Relaxed surfaces of Ca6TaO8 (Fm-3m)

Miller indices refer to the conventional cell with roughly a = 9.6 Å. A slab's termination, or an adsorbate's site, needn't be the most stable one. Unless it was free, the lattice is the bulk crystal's, which may come from another functional.

A (111) slab with H added as an adsorbate (24 Ca, 1 H, 32 O and 4 Ta atoms), relaxed in RPBE with the first 41 atoms held:
61
Lattice="6.8301 0 0 0 11.8301 0 0 0 26.1735" pbc="T T F"
Ca 6.598 9.946 6.287
Ca 1.785 1.074 6.421
Ca 5.007 6.941 6.43
O 6.646 8.002 7.65
O 3.268 1.859 7.801
O 1.432 11.004 7.808
O 0.14 1.667 7.919
O 4.922 5.196 7.89
O 3.519 7.605 7.974
O 5.433 10.9 7.998
O 1.944 5.065 8.077
Ca 5.092 2.942 8.597
Ca 1.739 8.82 8.846
Ta 0.005 0.014 9.048
Ca 0.037 5.941 9.029
Ta 3.381 5.883 9.019
Ca 3.484 11.8 8.991
Ca 1.771 2.979 9.111
Ca 5.163 8.835 9.21
O 5.395 0.844 10.185
O 3.475 4.243 10.238
O 1.971 6.811 10.238
O 1.45 0.787 10.29
O 4.878 6.747 10.345
O 0.063 10.158 10.262
O 0.011 3.966 10.439
O 3.405 9.857 10.457
Ca 6.782 2.012 11.806
Ca 5.118 4.9 11.772
Ca 1.709 10.814 11.79
Ca 1.703 4.958 11.901
Ca 3.367 7.847 11.868
Ca 5.124 10.874 11.883
O 6.82 0.001 13.217
O 3.426 5.893 13.235
O 1.463 3.111 13.328
O 5.386 3.048 13.436
O 0.06 5.616 13.436
O 4.865 9.071 13.384
O 3.478 11.53 13.411
O 1.98 9.015 13.489
Ca 1.752 1.024 14.45
Ca 3.454 3.916 14.638
Ca 5.188 6.875 14.551
Ta 3.419 9.84 14.634
Ta 6.803 3.974 14.661
Ca 0.06 9.887 14.698
Ca 5.153 1.041 14.797
Ca 1.676 6.914 15.071
O 5.362 4.789 15.599
O 0.109 2.246 15.705
O 3.549 8.182 15.743
O 2.013 10.793 15.682
O 1.512 4.67 15.773
O 6.68 7.987 15.858
O 4.841 10.685 15.882
O 3.262 1.863 15.975
Ca 1.624 2.899 17.245
Ca 5.192 8.699 17.271
Ca 3.195 11.789 17.357
H 2.053 1.317 18.687

A (111) slab (24 Ca, 32 O and 4 Ta atoms), relaxed in RPBE with the first 41 atoms held:
60
Lattice="6.8301 0 0 0 11.8301 0 0 0 26.1735" pbc="T T F"
Ca 6.598 9.946 6.287
Ca 1.785 1.074 6.421
Ca 5.007 6.941 6.43
O 6.646 8.002 7.65
O 3.268 1.859 7.801
O 1.432 11.004 7.808
O 0.14 1.667 7.919
O 4.922 5.196 7.89
O 3.519 7.605 7.974
O 5.433 10.9 7.998
O 1.944 5.065 8.077
Ca 5.092 2.942 8.597
Ca 1.739 8.82 8.846
Ta 0.005 0.014 9.048
Ca 0.037 5.941 9.029
Ta 3.381 5.883 9.019
Ca 3.484 11.8 8.991
Ca 1.771 2.979 9.111
Ca 5.163 8.835 9.21
O 5.395 0.844 10.185
O 3.475 4.243 10.238
O 1.971 6.811 10.238
O 1.45 0.787 10.29
O 4.878 6.747 10.345
O 0.063 10.158 10.262
O 0.011 3.966 10.439
O 3.405 9.857 10.457
Ca 6.782 2.012 11.806
Ca 5.118 4.9 11.772
Ca 1.709 10.814 11.79
Ca 1.703 4.958 11.901
Ca 3.367 7.847 11.868
Ca 5.124 10.874 11.883
O 6.82 0.001 13.217
O 3.426 5.893 13.235
O 1.463 3.111 13.328
O 5.386 3.048 13.436
O 0.06 5.616 13.436
O 4.865 9.071 13.384
O 3.478 11.53 13.411
O 1.98 9.015 13.489
Ca 1.748 1.023 14.464
Ca 3.453 3.916 14.645
Ca 5.186 6.879 14.562
Ta 3.42 9.845 14.626
Ta 6.797 3.975 14.655
Ca 0.067 9.887 14.682
Ca 5.155 1.037 14.828
Ca 1.678 6.916 15.074
O 5.358 4.793 15.596
O 0.105 2.253 15.701
O 2.017 10.788 15.675
O 1.509 4.664 15.782
O 3.554 8.19 15.753
O 6.683 7.998 15.872
O 4.849 10.685 15.865
O 3.234 1.858 16.021
Ca 1.597 2.921 17.243
Ca 5.199 8.779 17.253
Ca 3.185 11.744 17.387

A (111) slab with C added as an adsorbate (1 C, 24 Ca, 32 O and 4 Ta atoms), relaxed in RPBE with the first 41 atoms held:
61
Lattice="6.8301 0 0 0 11.8301 0 0 0 26.1735" pbc="T T F"
Ca 6.598 9.946 6.287
Ca 1.785 1.074 6.421
Ca 5.007 6.941 6.43
O 6.646 8.002 7.65
O 3.268 1.859 7.801
O 1.432 11.004 7.808
O 0.14 1.667 7.919
O 4.922 5.196 7.89
O 3.519 7.605 7.974
O 5.433 10.9 7.998
O 1.944 5.065 8.077
Ca 5.092 2.942 8.597
Ca 1.739 8.82 8.846
Ta 0.005 0.014 9.048
Ca 0.037 5.941 9.029
Ta 3.381 5.883 9.019
Ca 3.484 11.8 8.991
Ca 1.771 2.979 9.111
Ca 5.163 8.835 9.21
O 5.395 0.844 10.185
O 3.475 4.243 10.238
O 1.971 6.811 10.238
O 1.45 0.787 10.29
O 4.878 6.747 10.345
O 0.063 10.158 10.262
O 0.011 3.966 10.439
O 3.405 9.857 10.457
Ca 6.782 2.012 11.806
Ca 5.118 4.9 11.772
Ca 1.709 10.814 11.79
Ca 1.703 4.958 11.901
Ca 3.367 7.847 11.868
Ca 5.124 10.874 11.883
O 6.82 0.001 13.217
O 3.426 5.893 13.235
O 1.463 3.111 13.328
O 5.386 3.048 13.436
O 0.06 5.616 13.436
O 4.865 9.071 13.384
O 3.478 11.53 13.411
O 1.98 9.015 13.489
Ca 1.702 1.004 14.491
Ca 5.196 6.874 14.522
Ca 3.426 3.992 14.562
Ta 6.773 3.967 14.645
Ta 3.425 9.839 14.627
Ca 0.056 9.871 14.687
Ca 1.678 6.903 15.045
Ca 5.116 1.007 15.129
O 5.347 4.802 15.589
O 0.119 2.256 15.723
O 3.54 8.14 15.72
O 2.016 10.765 15.693
O 1.481 4.697 15.763
O 6.695 7.955 15.842
O 3.224 2.193 15.884
O 4.857 10.554 15.914
C 3.492 1.6 17.118
Ca 5.189 8.588 17.231
Ca 1.506 3.025 17.306
Ca 3.122 11.24 17.644

A (111) slab with C added as an adsorbate (1 C, 24 Ca, 32 O and 4 Ta atoms), relaxed in RPBE with the first 41 atoms held:
61
Lattice="6.8301 0 0 0 11.8301 0 0 0 26.1735" pbc="T T F"
Ca 6.598 9.946 6.287
Ca 1.785 1.074 6.421
Ca 5.007 6.941 6.43
O 6.646 8.002 7.65
O 3.268 1.859 7.801
O 1.432 11.004 7.808
O 0.14 1.667 7.919
O 4.922 5.196 7.89
O 3.519 7.605 7.974
O 5.433 10.9 7.998
O 1.944 5.065 8.077
Ca 5.092 2.942 8.597
Ca 1.739 8.82 8.846
Ta 0.005 0.014 9.048
Ca 0.037 5.941 9.029
Ta 3.381 5.883 9.019
Ca 3.484 11.8 8.991
Ca 1.771 2.979 9.111
Ca 5.163 8.835 9.21
O 5.395 0.844 10.185
O 3.475 4.243 10.238
O 1.971 6.811 10.238
O 1.45 0.787 10.29
O 4.878 6.747 10.345
O 0.063 10.158 10.262
O 0.011 3.966 10.439
O 3.405 9.857 10.457
Ca 6.782 2.012 11.806
Ca 5.118 4.9 11.772
Ca 1.709 10.814 11.79
Ca 1.703 4.958 11.901
Ca 3.367 7.847 11.868
Ca 5.124 10.874 11.883
O 6.82 0.001 13.217
O 3.426 5.893 13.235
O 1.463 3.111 13.328
O 5.386 3.048 13.436
O 0.06 5.616 13.436
O 4.865 9.071 13.384
O 3.478 11.53 13.411
O 1.98 9.015 13.489
Ca 1.757 1.021 14.471
Ca 3.442 3.909 14.64
Ta 6.772 3.977 14.63
Ca 5.187 6.89 14.574
Ta 3.42 9.82 14.598
Ca 0.124 9.91 14.777
Ca 1.681 6.909 15.044
Ca 5.169 1.017 15.104
O 5.347 4.79 15.6
O 0.129 2.3 15.708
O 3.525 8.16 15.749
O 2.102 10.806 15.709
O 1.501 4.697 15.767
O 4.917 10.589 15.778
O 6.71 7.969 15.866
O 3.165 1.937 16.088
C 5.304 11.142 17.149
Ca 1.541 3.02 17.213
Ca 5.209 8.711 17.286
Ca 3.084 0.053 17.513
